Relaxed structures: amorphous SiO2/HfO2 with an oxide layer of 50% Li and 50% Y

Each slab has the added oxide between SiO2 below and HfO2 above. Learned potentials melted, quenched and relaxed it. DFT then relaxed only its middle, for up to 12 steps.

A slab (Hf24Li4O104Si24Y4), relaxed in r2SCAN:
160
Lattice="10.5 0 0 0 10.5 0 0 0 28" pbc="T T F"
O 3.771 7.743 5.173
O 9.585 5.311 5.277
O 9.465 2.635 5.4
O 9.933 0.17 5.452
O 1.26 6.575 5.451
O 5.697 9.625 5.454
O 1.648 9.165 5.551
O 7.476 1.032 5.814
O 9.752 8.157 5.83
O 6.062 6.858 5.945
Si 2.315 7.725 5.87
Si 10.224 6.617 6.015
Si 5.131 8.196 5.96
Si 9.016 1.282 6.168
O 4.958 1.707 6.151
Si 9.757 3.975 6.205
Si 0.182 9.459 6.167
Si 6.038 0.501 6.277
O 5.662 4.224 6.519
O 0.708 3.971 6.922
Si 4.71 3.021 7.089
O 3.136 3.356 7.117
Si 5.891 5.716 7.119
O 8.655 4.036 7.394
O 2.402 7.455 7.48
O 4.741 8.423 7.531
O 9.818 6.382 7.587
O 0.458 9.829 7.743
O 6.136 0.165 7.837
O 9.345 1.273 7.788
Si 1.774 3.389 7.987
O 4.539 5.926 8.01
O 7.151 5.95 8.108
Si 8.667 5.42 8.228
Si 3.788 7.325 8.287
O 1.317 1.88 8.418
Si 0.189 0.711 8.577
O 5.104 2.772 8.633
O 1.584 4.394 9.262
Li 1.315 8.61 9.441
Si 6.358 10.389 9.403
O 9.365 5.127 9.676
O 3.415 7.73 9.764
O 7.488 9.267 9.79
O 4.953 9.876 9.935
O 10.253 0.369 10.076
O 6.675 1.295 10.107
Si 5.822 2.694 10.118
Si 0.448 5.051 10.239
O 2.339 10.08 10.291
O 6.774 3.902 10.5
Si 3.633 9.2 10.482
O 0.922 6.547 10.715
Li 2.344 1.486 11.132
O 9.241 7.669 11.097
O 4.592 2.5 11.207
Si 7.968 8.679 11.251
Si 9.641 0.681 11.579
O 0.127 4.231 11.556
O 8.892 2.031 11.711
Y 8.393 4.064 11.949
Si 0.068 7.245 11.967
O 3.963 8.688 11.966
O 8.648 9.962 12.05
O 2.339 3.173 12.207
O 4.397 4.999 12.173
O 6.828 8.044 12.162
Si 3.922 3.493 12.353
O 0.924 8.553 12.432
O 0.513 0.636 12.548
Y 5.628 6.338 13.256
O 10.308 6.356 13.272
O 5.317 0.092 13.404
Si 4.22 9.416 13.359
Si 1.114 9.857 13.372
Hf 0.934 4.018 13.513
Li 7.084 9.472 13.504
O 7.381 5.06 13.645
O 2.707 9.995 13.826
O 4.25 2.912 13.886
O 9.546 3.53 13.99
O 4.514 8.204 14.363
O 2.067 5.065 14.689
O 1.494 2.551 14.843
O 0.364 9.764 14.798
Hf 5.463 1.566 14.875
O 8.007 8.832 14.936
O 4.662 5.244 14.961
O 7.012 2.593 15.331
Hf 8.221 4.227 15.399
Y 9.787 7.57 15.36
Hf 10.497 1.389 15.658
Hf 3.23 3.795 15.687
Y 2.996 8.545 16.008
O 5.811 0.038 16.134
O 9.413 5.652 16.248
O 6.86 5.773 16.298
O 4.16 1.941 16.369
Si 5.261 5.655 16.407
O 9.607 2.882 16.575
O 1.344 7.303 16.58
O 4.632 7.131 16.74
Hf 7.58 9.526 16.729
O 8.777 0.56 16.833
O 1.278 0.961 16.984
O 4.531 4.513 17.293
O 8.685 7.968 17.309
O 1.869 4.071 17.513
O 3.69 9.43 17.799
Hf 4.875 0.614 17.933
O 7.869 4.102 17.952
Hf 8.3 6.093 18.03
Hf 1.45 6.02 18.074
Hf 8.396 2.243 18.214
O 6.21 9.395 18.324
Hf 1.489 2.283 18.43
Hf 4.922 7.914 18.586
O 6.548 1.499 18.751
O 3.227 1.475 18.93
O 10.175 6.156 18.911
O 6.486 6.596 18.905
O 3.113 6.664 18.937
O 10.156 1.702 19.006
Li 5.061 4.073 19.097
O 1.373 2.714 20.582
O 4.879 2.713 20.576
O 8.378 2.714 20.579
O 1.379 7.965 20.593
O 4.88 7.966 20.593
O 8.382 7.968 20.594
O 1.378 0.187 20.78
O 4.878 0.186 20.779
O 8.378 0.187 20.787
O 1.38 5.439 20.78
O 4.88 5.439 20.776
O 8.379 5.441 20.781
Hf 3.128 1.303 21.063
Hf 6.628 1.302 21.064
Hf 10.127 1.305 21.068
Hf 3.13 6.556 21.073
Hf 6.629 6.557 21.073
Hf 10.13 6.557 21.075
Hf 1.378 3.967 22.166
Hf 4.878 3.966 22.161
Hf 8.377 3.966 22.165
Hf 1.378 9.221 22.175
Hf 4.878 9.22 22.176
Hf 8.378 9.219 22.179
O 3.129 2.675 22.532
O 6.627 2.672 22.533
O 10.125 2.674 22.54
O 3.128 7.927 22.546
O 6.63 7.924 22.548
O 10.131 7.926 22.55
O 3.13 5.115 22.594
O 6.626 5.113 22.594
O 10.128 5.114 22.594
O 3.128 10.37 22.597
O 6.625 10.367 22.6
O 10.129 10.369 22.601

A slab (Hf24Li4O104Si24Y4), relaxed in r2SCAN:
160
Lattice="10.5 0 0 0 10.5 0 0 0 28" pbc="T T F"
O 0.125 0.099 5.045
O 0.422 7.996 5.102
O 8.546 9.056 5.348
O 2.744 9.601 5.252
O 8.246 1.367 5.469
Si 1.164 9.407 5.51
O 8.871 6.288 5.612
O 7.656 3.997 5.653
Si 9.131 0.048 5.751
Si 9.46 7.758 5.832
O 4.395 0.877 6.201
O 6.388 6.367 6.189
O 4.925 8.612 6.266
Si 7.702 5.45 6.388
Si 3.871 9.848 6.436
Si 7.792 2.586 6.459
O 3.899 6.18 6.909
Si 5.206 7.167 6.949
O 3.931 3.467 7.013
O 6.352 2.299 7.112
O 1.158 9.436 7.122
Si 4.771 2.083 7.245
O 9.299 10.493 7.381
O 9.624 7.905 7.468
O 8.867 2.793 7.67
Si 3.706 4.853 7.844
Si 10.282 9.322 7.928
O 7.91 5.144 7.993
O 3.472 9.816 8.024
O 2.251 5.004 8.543
O 5.641 7.363 8.514
O 4.45 1.598 8.758
Si 8.786 3.986 8.781
O 10.299 4.524 8.831
O 4.812 4.671 9.052
Si 3.978 0.149 9.301
O 10.472 9.208 9.521
Si 1.18 4.396 9.612
O 5.15 9.738 9.913
O 1.387 2.834 10.02
Si 5.437 8.11 9.955
O 2.783 0.463 10.331
O 8.333 3.935 10.291
Si 4.891 4.119 10.564
O 4.079 7.465 10.685
Si 1.746 1.546 10.942
O 6.017 3.001 10.901
O 6.679 7.889 10.898
O 0.3 0.79 10.968
O 1.05 5.318 10.955
Si 10.367 9.754 11.028
O 3.557 3.48 11.126
O 8.142 1.688 11.41
Si 7.517 3.141 11.402
O 5.286 5.331 11.58
O 8.852 9.749 11.636
Si 4.351 6.589 12.028
O 0.732 8.963 12.166
Si 8.369 0.574 12.489
O 2.071 1.696 12.532
Si 1.395 5.477 12.519
O 2.995 5.851 12.64
O 7.754 3.779 12.846
Y 6.999 8.224 12.895
Li 0.185 2.478 13.142
O 7.024 0.086 13.23
Y 3.335 3.335 13.188
O 0.547 6.617 13.269
O 4.966 7.384 13.261
O 1.275 4.127 13.389
O 7.616 6.304 13.4
Li 2.422 10.279 13.418
O 9.461 1.027 13.588
Si 0.427 8.198 13.612
Si 7.192 4.881 13.91
O 5.625 4.233 14.142
O 9.401 8.423 14.13
O 4.088 9.84 14.071
Li 3.551 8.126 14.449
O 4.442 2.046 14.673
O 1.496 8.763 14.689
Hf 5.6 0.115 14.825
Li 8.68 6.771 15.127
Si 5.622 3.002 15.234
O 6.939 9.07 15.268
Y 9.077 10.246 15.253
O 6.843 1.91 15.37
O 7.689 4.906 15.435
O 0.174 0.068 16.782
O 5.489 3.54 16.761
O 0.267 7.112 16.837
O 5.482 0.05 16.909
O 0.248 3.284 16.938
O 2.897 7.121 16.931
O 2.827 3.319 17.011
O 5.64 6.965 17.011
O 8.138 7.068 17.042
O 2.724 0.022 17.07
Y 1.514 5.222 17.123
O 8.057 0.048 17.166
Hf 1.566 8.705 17.164
Hf 6.768 8.656 17.325
Hf 1.514 1.729 17.434
Hf 6.924 5.304 17.352
O 7.936 3.431 17.458
Hf 6.862 1.732 17.561
Hf 4.186 6.973 18.511
Hf 4.123 3.534 18.56
Hf 9.544 3.489 18.616
Hf 9.525 7.021 18.55
Hf 4.117 10.472 18.556
O 5.352 5.159 18.709
O 0.069 5.252 18.72
O 0.17 8.789 18.721
O 5.31 8.777 18.745
Hf 9.496 10.46 18.65
O 5.303 1.797 18.788
O 0.147 1.673 18.904
O 2.799 1.729 19.049
O 2.846 5.246 18.968
O 8.09 5.381 19.031
O 2.81 8.732 18.963
O 8.091 8.752 19.013
O 8.126 1.624 19.129
O 3.981 3.494 20.704
O 9.232 3.491 20.712
O 3.981 6.987 20.701
O 9.234 6.986 20.711
O 3.981 10.488 20.699
O 9.233 10.489 20.711
O 1.452 3.491 20.891
O 6.707 3.489 20.901
O 1.451 6.985 20.897
O 6.705 6.989 20.904
O 1.454 10.487 20.897
O 6.706 10.489 20.901
Hf 2.57 1.74 21.179
Hf 7.823 1.738 21.192
Hf 2.572 5.239 21.184
Hf 7.823 5.241 21.195
Hf 2.569 8.737 21.181
Hf 7.821 8.739 21.193
Hf 5.235 3.489 22.289
Hf 10.489 3.488 22.293
Hf 5.231 6.988 22.29
Hf 10.486 6.986 22.295
Hf 5.231 10.487 22.286
Hf 10.489 10.487 22.292
O 1.136 1.741 22.708
O 3.938 1.74 22.653
O 6.38 1.738 22.713
O 9.193 1.739 22.666
O 1.135 5.234 22.715
O 3.937 5.247 22.662
O 6.379 5.237 22.717
O 9.191 5.244 22.672
O 1.136 8.735 22.714
O 3.938 8.74 22.654
O 6.38 8.739 22.717
O 9.194 8.74 22.665

A slab (Hf24Li4O104Si24Y4), relaxed in r2SCAN:
160
Lattice="10.5 0 0 0 10.5 0 0 0 28" pbc="T T F"
O 7.008 1.477 5.181
O 7.602 4.289 5.214
O 7.91 9.407 5.267
O 3.692 1.853 5.382
O 8.846 6.849 5.44
O 3.615 4.779 5.482
O 2.352 7.379 5.557
O 5.194 10.15 5.585
O 0.074 8.82 5.79
Si 6.789 10.482 5.826
O 2.514 9.981 5.883
Si 7.038 2.917 5.951
Si 9.007 8.393 5.992
Si 3.836 0.393 6.135
Si 3.943 3.288 6.136
Si 7.943 5.652 6.087
Si 2.973 6.073 6.304
Si 1.629 8.667 6.278
O 6.534 6.389 6.399
O 5.534 3.272 6.492
O 8.116 2.613 7.117
O 1.665 5.462 7.056
O 4.109 6.675 7.31
O 2.869 3.189 7.366
O 6.96 10.434 7.446
O 8.678 5.124 7.451
O 8.649 8.45 7.591
O 3.984 0.674 7.741
O 0.127 3.354 7.669
Si 5.672 6.67 7.73
Si 1.584 4.051 7.834
O 1.655 8.47 7.904
Si 9.042 3.619 7.965
O 6.181 8.06 8.426
Si 7.398 9.168 8.367
O 5.913 5.393 8.698
Si 3.422 0.756 9.245
O 1.815 4.327 9.41
Si 1.765 8.781 9.473
O 2.134 1.711 9.588
O 8.883 3.496 9.58
O 3.042 9.769 9.733
Li 6.617 0.673 9.801
O 7.612 9.695 9.821
O 0.395 9.513 9.924
O 4.708 1.431 10.022
Si 6.049 5.345 10.343
O 1.934 7.415 10.315
Si 1.946 3.099 10.436
O 9.64 1.255 10.55
O 5.866 3.719 10.786
Si 9.503 2.807 10.92
O 4.757 6.125 10.949
O 7.371 5.952 10.999
Si 10.364 10.423 11.141
Si 4.729 2.614 11.177
O 0.585 3.204 11.336
O 3.259 3.268 11.34
O 0.075 6.037 11.801
Si 1.473 6.854 11.764
O 9.195 9.684 11.976
O 1.153 0.285 12.09
Y 8.568 7.287 12.194
O 8.744 3.226 12.271
O 5.162 1.858 12.505
O 2.668 5.996 12.464
Si 4.314 6.152 12.516
O 1.127 8.127 12.699
O 4.658 7.608 13.203
O 5.031 4.98 13.332
O 7.117 8.672 13.29
Y 10.363 4.451 13.406
Y 6.729 3.401 13.515
Si 1.251 0.442 13.739
Hf 8.53 10.318 13.774
O 8.638 5.754 13.867
O 10.208 0.917 14.042
O 7.081 1.128 14.042
O 2.66 1.194 14.014
Si 5.818 8.227 14.166
Si 0.634 8.253 14.253
O 9.545 8.564 14.281
Hf 4.62 1.052 14.37
O 1.428 9.598 14.703
O 5.017 2.811 14.924
O 5.326 9.611 14.922
Li 4.189 4.507 15.008
O 0.939 6.871 15.037
O 0.813 3.624 15.081
O 6.282 7.165 15.299
O 7.194 4.069 15.518
Hf 7.809 5.941 15.757
O 4.421 0.978 16.698
O 9.074 7.459 16.661
O 9.515 4.793 16.804
Hf 0.485 3.177 16.942
O 4.463 4.713 16.881
Hf 0.378 6.486 16.935
O 10.028 1.4 16.98
Y 5.839 2.931 16.98
O 4.135 8.311 16.968
Hf 5.571 9.731 17.123
O 7.103 0.656 17.265
Li 5.302 6.627 17.398
Li 0.488 10.105 17.549
O 1.508 5.033 17.686
O 7.143 5.795 17.74
O 2.228 2.665 17.775
O 1.236 7.935 17.838
O 6.739 8.464 18.07
Hf 8.629 1.3 18.382
Hf 3.322 4.609 18.43
Hf 3.329 1.184 18.478
O 7.405 2.971 18.489
Hf 8.553 8.124 18.501
Hf 3.02 8.39 18.541
O 2.051 10.239 18.489
Hf 8.48 4.637 18.601
O 9.454 9.898 18.869
O 4.51 2.937 18.99
O 9.9 3.057 18.967
O 9.662 6.416 19.018
O 4.037 6.475 18.988
O 4.599 9.995 18.971
O 3.278 1.216 20.648
O 8.527 1.199 20.648
O 3.278 4.71 20.642
O 8.527 4.7 20.642
O 3.277 8.219 20.645
O 8.527 8.203 20.646
O 0.557 1.21 20.844
O 5.807 1.208 20.841
O 0.557 4.707 20.844
O 5.807 4.707 20.838
O 0.555 8.212 20.845
O 5.807 8.21 20.84
Hf 4.691 2.958 21.127
Hf 9.943 2.957 21.129
Hf 4.695 6.459 21.123
Hf 9.945 6.456 21.129
Hf 4.69 9.96 21.13
Hf 9.941 9.959 21.132
Hf 2.027 1.212 22.235
Hf 7.276 1.202 22.232
Hf 2.032 4.71 22.23
Hf 7.28 4.702 22.228
Hf 2.029 8.213 22.232
Hf 7.278 8.203 22.231
O 3.325 2.965 22.603
O 8.572 2.951 22.6
O 8.577 6.447 22.601
O 3.328 6.462 22.596
O 8.572 9.948 22.606
O 3.323 9.964 22.605
O 0.882 2.962 22.66
O 6.131 2.956 22.655
O 0.887 6.462 22.655
O 6.134 6.456 22.652
O 0.88 9.964 22.661
O 6.13 9.955 22.658

A slab (Hf24Li4O104Si24Y4), relaxed in r2SCAN:
160
Lattice="10.5 0 0 0 10.5 0 0 0 28" pbc="T T F"
O 0.666 5.363 5.083
O 9.705 2.914 5.165
O 4.953 0.424 5.523
O 2.442 7.147 5.452
O 10.183 0.298 5.592
O 7.594 1.298 5.603
O 0.193 8.203 5.689
O 2.316 9.972 5.689
Si 9.18 1.547 5.941
Si 10.303 4.247 5.898
O 4.221 5.457 5.931
Si 0.956 6.766 5.906
O 5.508 2.968 6.059
Si 6.073 1.426 6.205
O 6.653 5.391 6.196
O 4.506 8.368 6.151
Si 0.749 9.684 6.155
Si 3.874 9.891 6.226
O 9.153 5.271 6.357
Si 3.725 6.947 6.388
Si 5.353 4.503 6.575
O 0.578 3.699 7.219
Si 7.882 5.614 7.202
O 9.308 1.839 7.54
O 0.909 6.389 7.505
O 6.154 0.969 7.771
O 0.769 9.697 7.788
O 3.804 10.355 7.79
O 7.91 7.113 7.852
O 3.369 6.848 7.985
O 5.13 4.514 8.197
Si 10.492 2.656 8.315
O 7.689 4.542 8.423
Si 4.909 0.551 8.74
O 1.204 1.643 8.693
Si 2.011 6.292 8.691
Si 0.944 0.079 9.121
Si 6.258 4.892 9.285
O 4.388 1.975 9.387
O 9.889 3.466 9.508
O 2.202 4.912 9.537
Si 8.042 7.079 9.538
O 1.592 7.373 9.809
O 6.534 6.421 9.877
O 10.07 10.462 9.934
O 8.213 8.594 10.024
O 2.117 9.966 10.035
O 5.276 10.17 10.024
O 9.046 5.944 10.278
O 5.523 4.241 10.549
Si 4.672 2.837 10.715
Si 9.493 4.39 10.744
O 7.864 0.824 10.815
Si 2.233 8.508 10.775
Si 8.798 9.966 10.783
O 3.843 8.266 10.979
Si 2.119 4.564 11.148
O 3.205 3.258 11.364
O 8.272 3.512 11.434
Li 5.446 7.144 11.409
O 0.467 4.5 11.508
Si 4.771 9.566 11.466
O 5.796 2.149 11.677
Si 7.467 2.067 11.806
O 1.468 8.42 12.151
O 6.011 8.86 12.179
O 2.698 5.538 12.268
O 9.158 9.549 12.275
O 3.812 0.022 12.357
Li 1.052 6.632 12.67
O 7.666 1.7 13.345
O 1.517 1.195 13.382
Si 3.052 0.713 13.676
Y 0.459 9.588 13.683
Y 7.47 9.305 13.837
Y 3.65 4.096 13.931
O 4.054 1.925 14.134
O 8.025 7.276 14.163
O 0.188 7.278 14.261
O 2.659 10.059 14.816
O 9.258 10.193 14.846
Y 6.27 2.067 14.912
O 5.541 4.348 14.923
O 9.321 5 14.919
Si 9.307 6.634 14.865
O 5.795 10.359 14.924
Li 0.448 1.996 14.976
O 2.206 4.974 15.118
Li 1.75 6.771 15.181
O 0.537 0.749 16.541
O 7.532 0.799 16.614
O 0.442 3.319 16.597
O 3.89 3.294 16.619
O 7.406 3.328 16.555
O 9.287 6.815 16.578
O 0.509 8.8 16.601
O 7.565 8.79 16.584
O 4.023 9.024 16.829
Hf 5.872 9.849 16.816
Hf 2.179 9.887 16.819
Hf 9.267 10.047 16.82
Hf 9.265 4.638 16.907
Hf 5.733 4.757 16.928
O 5.709 6.807 16.945
O 2.254 6.832 17.004
Hf 2.197 4.727 17.071
O 7.572 5.426 17.883
O 5.497 0.941 17.984
O 0.391 5.447 17.964
O 3.989 5.384 17.983
O 2.469 0.896 18.097
Hf 0.509 7.418 18.113
Hf 4.014 7.393 18.109
Hf 7.477 7.381 18.06
Hf 0.497 2.022 18.152
Hf 7.522 2.073 18.184
Hf 3.981 2.23 18.271
O 9.28 0.845 18.412
O 9.218 3.321 18.628
O 9.244 8.482 18.628
O 2.169 3.355 18.717
O 5.784 3.396 18.669
O 2.198 8.611 18.692
O 5.818 8.56 18.7
O 0.489 2.145 20.345
O 3.992 2.142 20.34
O 7.491 2.146 20.339
O 0.498 7.395 20.326
O 3.992 7.394 20.337
O 7.491 7.396 20.33
O 0.497 4.67 20.529
O 3.995 4.67 20.53
O 7.495 4.673 20.528
O 0.495 9.925 20.523
O 3.996 9.921 20.536
O 7.493 9.924 20.531
Hf 2.245 3.554 20.823
Hf 5.745 3.556 20.819
Hf 9.244 3.558 20.824
Hf 2.244 8.807 20.815
Hf 5.745 8.808 20.821
Hf 9.245 8.811 20.809
Hf 0.494 0.89 21.925
Hf 3.995 0.893 21.925
Hf 7.495 0.895 21.923
Hf 0.497 6.147 21.913
Hf 3.996 6.141 21.92
Hf 7.496 6.146 21.916
O 2.244 2.187 22.299
O 5.742 2.187 22.294
O 9.238 2.191 22.301
O 2.247 4.996 22.345
O 5.746 4.995 22.343
O 9.246 5.001 22.343
O 2.239 7.439 22.29
O 5.748 7.436 22.293
O 9.246 7.441 22.28
O 2.241 10.244 22.344
O 9.247 10.246 22.341
O 5.747 10.245 22.351

A slab (Hf24Li4O104Si24Y4), relaxed in r2SCAN:
160
Lattice="10.5 0 0 0 10.5 0 0 0 29" pbc="T T F"
O 9.567 7.525 5.389
O 6.724 8.22 5.368
O 1.742 6.793 5.845
O 4.538 7.1 5.889
Si 8.147 7.855 6.157
Si 5.357 8.448 6.306
Si 0.199 6.823 6.367
O 7.968 3.675 6.538
O 10.166 5.298 6.617
Si 3.17 6.574 6.617
O 4.016 9.436 6.648
O 6.979 1.038 6.83
O 5.403 3.307 6.818
O 3.407 5.007 6.869
O 8.493 9.266 6.939
O 7.877 6.436 7.002
Si 6.842 2.643 7.166
Si 8.683 5.002 7.223
O 6.141 8.973 7.663
Si 7.304 10.127 7.651
Si 4.506 4.257 7.784
O 0.11 7.643 7.769
O 3.148 7.397 8.022
Si 3.329 9.028 8.097
O 1.824 9.548 8.346
O 5.345 5.358 8.698
O 6.963 2.756 8.776
O 3.683 3.305 8.796
O 8.854 4.557 8.797
Si 0.592 8.653 8.933
O 7.638 0.006 9.177
O 9.391 1.949 9.423
O 4.172 9.455 9.412
O 10.077 9.801 9.416
Si 8.35 3.182 9.524
Si 9.011 0.416 9.969
Li 2.918 6.742 10.072
O 1.196 7.815 10.176
O 4.254 1.371 10.414
Si 3.917 2.933 10.356
Si 5.433 5.407 10.366
O 6.968 5.791 10.705
O 9.438 6.626 10.767
Si 4.188 10.326 10.795
O 5.12 3.878 10.885
O 8.13 3.357 11.098
O 1.429 5.572 11.118
O 4.409 6.401 11.07
O 2.556 3.186 11.169
Si 0.453 6.852 11.256
O 8.498 0.312 11.469
O 2.836 9.938 11.609
Si 8.136 6.266 11.688
Li 7.271 9.38 11.768
O 5.403 10.052 11.845
O 0.137 3.527 12.048
Si 1.624 4.188 12.021
O 0.312 0.045 12.25
Si 9.057 3.594 12.401
O 7.683 7.549 12.54
O 0.47 7.537 12.694
Si 1.785 10.412 12.703
O 8.652 5.15 12.78
Li 4.434 6.454 12.981
O 2.218 4.604 13.43
Si 5.63 0.048 13.453
Y 9.148 0.499 13.583
O 8.758 2.641 13.635
O 2.26 1.132 13.695
O 5.242 1.577 13.741
O 7.143 10.027 13.699
O 1.702 9.333 14.107
Si 0.551 8.038 14.235
O 4.637 9.642 14.369
O 5.444 7.227 14.485
Hf 7.586 7.614 14.582
O 9.582 8.61 14.728
Li 8.226 4.128 14.879
Si 1.837 0.396 15.104
O 1.156 6.95 15.173
O 7.806 5.972 15.4
Si 5.07 8.488 15.426
O 0.286 0.49 15.484
O 6.264 3.723 15.489
Y 1.498 4.864 15.467
Hf 4.957 2.373 15.594
O 3.022 0.477 16.143
O 6.632 8.771 16.079
O 10.12 4.169 16.182
O 3.262 3.707 16.267
O 6.151 1.029 16.353
O 4.149 8.471 16.716
Y 6.72 4.861 17.252
Y 10.259 9.593 17.37
O 1.5 8.269 17.632
Hf 6.603 10.146 17.645
O 4.845 5.924 17.829
O 8.472 0.334 17.877
O 1.493 5.401 17.88
O 8.511 6.085 17.884
O 1.336 0.359 18.027
Hf 3.002 9.653 17.954
O 5.161 3.194 18.13
Hf 9.888 4.578 18.07
Hf 3.442 4.465 18.151
O 4.783 0.128 18.301
O 8.115 3.446 18.337
O 6.648 8.361 18.959
O 10.425 2.945 19.118
O 9.965 8.277 19.146
Hf 1.407 7.041 19.249
O 2.935 2.939 19.348
Hf 8.566 1.77 19.36
Hf 4.973 7.118 19.435
O 3.268 8.258 19.442
Hf 1.351 1.635 19.526
Hf 4.729 1.744 19.462
Hf 8.339 7.191 19.483
O 6.684 0.976 19.772
O 3.193 5.767 19.879
O 10.194 5.811 19.883
O 3.085 0.49 19.967
O 10.112 0.582 20.009
O 6.622 5.908 19.952
O 1.392 1.758 21.567
O 4.903 1.759 21.564
O 8.397 1.765 21.564
O 1.4 7.008 21.559
O 4.895 7.01 21.561
O 8.396 7.013 21.558
O 1.397 4.478 21.755
O 4.896 4.48 21.751
O 8.396 4.485 21.759
O 1.395 9.73 21.756
O 4.896 9.732 21.76
O 8.395 9.735 21.755
Hf 3.145 0.345 22.047
Hf 6.646 0.351 22.049
Hf 10.145 0.35 22.048
Hf 3.146 5.596 22.042
Hf 6.645 5.599 22.041
Hf 10.148 5.597 22.042
Hf 1.395 3.011 23.149
Hf 4.897 3.013 23.146
Hf 1.395 8.258 23.145
Hf 4.895 8.259 23.148
Hf 8.395 8.263 23.143
Hf 8.396 3.012 23.15
O 3.148 1.716 23.516
O 6.65 1.718 23.524
O 10.143 1.717 23.525
O 3.146 6.964 23.517
O 6.645 6.967 23.516
O 10.148 6.966 23.513
O 3.147 4.158 23.572
O 6.644 4.161 23.57
O 10.147 4.16 23.573
O 3.142 9.406 23.575
O 6.646 9.409 23.573
O 10.144 9.408 23.572

A slab (Hf24Li4O104Si24Y4), relaxed in r2SCAN:
160
Lattice="10.5 0 0 0 10.5 0 0 0 29" pbc="T T F"
O 8.241 4.316 5.487
O 5.349 4.508 5.62
O 0.232 5.026 5.607
O 10.277 2.437 6.009
O 2.716 5.594 6.021
O 0.695 7.567 6.077
Si 9.689 3.949 6.193
Si 6.854 4.629 6.302
O 0.072 10.287 6.255
O 8.18 1.117 6.449
Si 1.188 6.043 6.424
O 2.595 9.152 6.436
Si 3.985 4.705 6.546
O 5.634 1.477 6.669
Si 0.996 9.025 6.744
Si 9.772 1.103 6.807
O 3.477 3.138 6.784
O 6.851 6.189 6.812
O 5.046 8.304 7.249
Si 7.044 1.832 7.364
Si 4.295 1.884 7.481
O 6.988 3.467 7.454
Si 3.743 9.258 7.585
O 3.729 0.395 7.799
O 9.613 4.097 7.82
O 4.532 5.652 7.796
Si 5.669 6.847 7.751
O 0.929 5.877 8.035
O 0.747 9.041 8.354
O 9.845 1.242 8.459
O 7.288 1.22 8.86
O 4.702 2.615 8.866
Si 10.188 5.199 8.858
O 3.22 8.6 8.978
O 8.946 6.193 9.143
O 6.398 7.083 9.176
Si 8.703 1.115 9.627
Si 1.735 9.152 9.623
O 7.21 4.638 10.035
Si 7.551 6.207 9.953
O 0.461 4.42 10.068
O 1.99 0.154 10.186
O 9.027 10.237 10.411
Si 4.441 2.561 10.456
O 3.045 3.439 10.709
O 8.456 2.255 10.799
O 0.699 8.579 10.805
O 4.301 1.008 10.863
Si 1.658 4.181 11.147
O 5.77 3.035 11.25
Si 7.333 3.503 11.18
O 7.766 6.787 11.433
Si 2.989 0.302 11.491
Si 10.037 9.555 11.492
O 2.066 5.64 11.773
O 3.152 9.427 12.247
O 0.889 3.414 12.385
O 0.113 0.156 12.506
O 9.16 8.653 12.533
O 2.45 1.374 12.59
O 7.977 3.943 12.551
O 10.179 6.35 12.642
Si 8.719 7.083 12.717
Si 1.237 6.278 13.036
Li 3.812 7.995 13.016
Y 9.047 1.884 13.332
O 4.718 1.99 13.74
O 2.114 7.455 13.674
Si 3.165 1.585 14.034
Si 1.072 3.581 14.011
O 7.96 6.959 14.102
Li 7.479 4.667 14.225
Y 1.206 9.481 14.169
O 1.374 5.176 14.264
O 7.302 2.464 14.559
O 2.473 2.981 14.614
O 10.251 3.052 14.707
O 9.111 0.29 14.85
O 2.796 0.275 14.917
Si 5.762 2.28 14.981
Y 8.465 8.866 15.417
Y 3.378 5.692 15.517
O 0.045 8.073 15.481
O 5.28 3.762 15.611
O 4.563 7.455 15.592
Li 4.272 9.647 15.587
O 5.589 0.813 15.725
Li 8.271 1.772 16.04
O 1.669 5.752 17.082
O 6.895 9.058 17.099
O 6.752 5.793 17.333
O 1.531 9.414 17.339
O 1.49 2.288 17.43
O 6.863 2.323 17.411
O 9.521 2.285 17.436
O 9.612 5.769 17.429
O 9.485 9.357 17.444
O 4.246 5.636 17.46
Hf 5.507 7.509 17.528
Hf 0.333 7.571 17.497
O 4.349 9.396 17.483
O 4.323 2.282 17.608
Hf 5.553 0.604 17.745
Hf 0.299 4.019 17.74
Hf 5.625 4.006 17.748
Hf 0.367 0.572 17.847
Hf 8.153 5.834 18.892
Hf 8.129 9.202 18.945
Hf 2.921 9.308 18.92
Hf 2.903 2.312 18.977
Hf 8.184 2.294 18.975
Hf 2.894 5.806 18.964
O 1.771 7.525 18.996
O 7.068 0.46 19.097
O 1.739 4.115 19.147
O 6.988 7.534 19.143
O 7.08 4.068 19.207
O 1.776 0.545 19.265
O 4.295 7.519 19.291
O 9.562 7.561 19.306
O 4.28 0.537 19.434
O 9.586 0.569 19.416
O 9.594 4.012 19.372
O 4.302 4.066 19.421
O 3.163 2.299 21.063
O 8.412 2.293 21.064
O 3.161 5.794 21.063
O 8.411 5.796 21.063
O 3.16 9.293 21.062
O 8.411 9.295 21.064
O 0.442 2.294 21.259
O 5.69 2.294 21.261
O 0.44 5.79 21.26
O 5.69 5.796 21.258
O 0.438 9.293 21.26
O 5.691 9.295 21.26
Hf 4.579 0.544 21.544
Hf 9.827 0.544 21.546
Hf 4.576 4.045 21.546
Hf 9.827 4.042 21.546
Hf 4.576 7.545 21.545
Hf 9.826 7.541 21.545
Hf 1.914 2.293 22.649
Hf 7.164 2.294 22.65
Hf 1.914 5.791 22.649
Hf 7.162 5.794 22.648
Hf 1.913 9.292 22.647
Hf 7.165 9.294 22.651
O 3.211 0.545 23.015
O 8.461 0.547 23.021
O 3.21 4.047 23.022
O 8.458 4.045 23.018
O 3.211 7.544 23.02
O 8.462 7.544 23.022
O 0.769 0.544 23.072
O 6.019 0.543 23.075
O 0.767 4.042 23.076
O 6.017 4.045 23.073
O 0.77 7.542 23.07
O 6.019 7.546 23.072
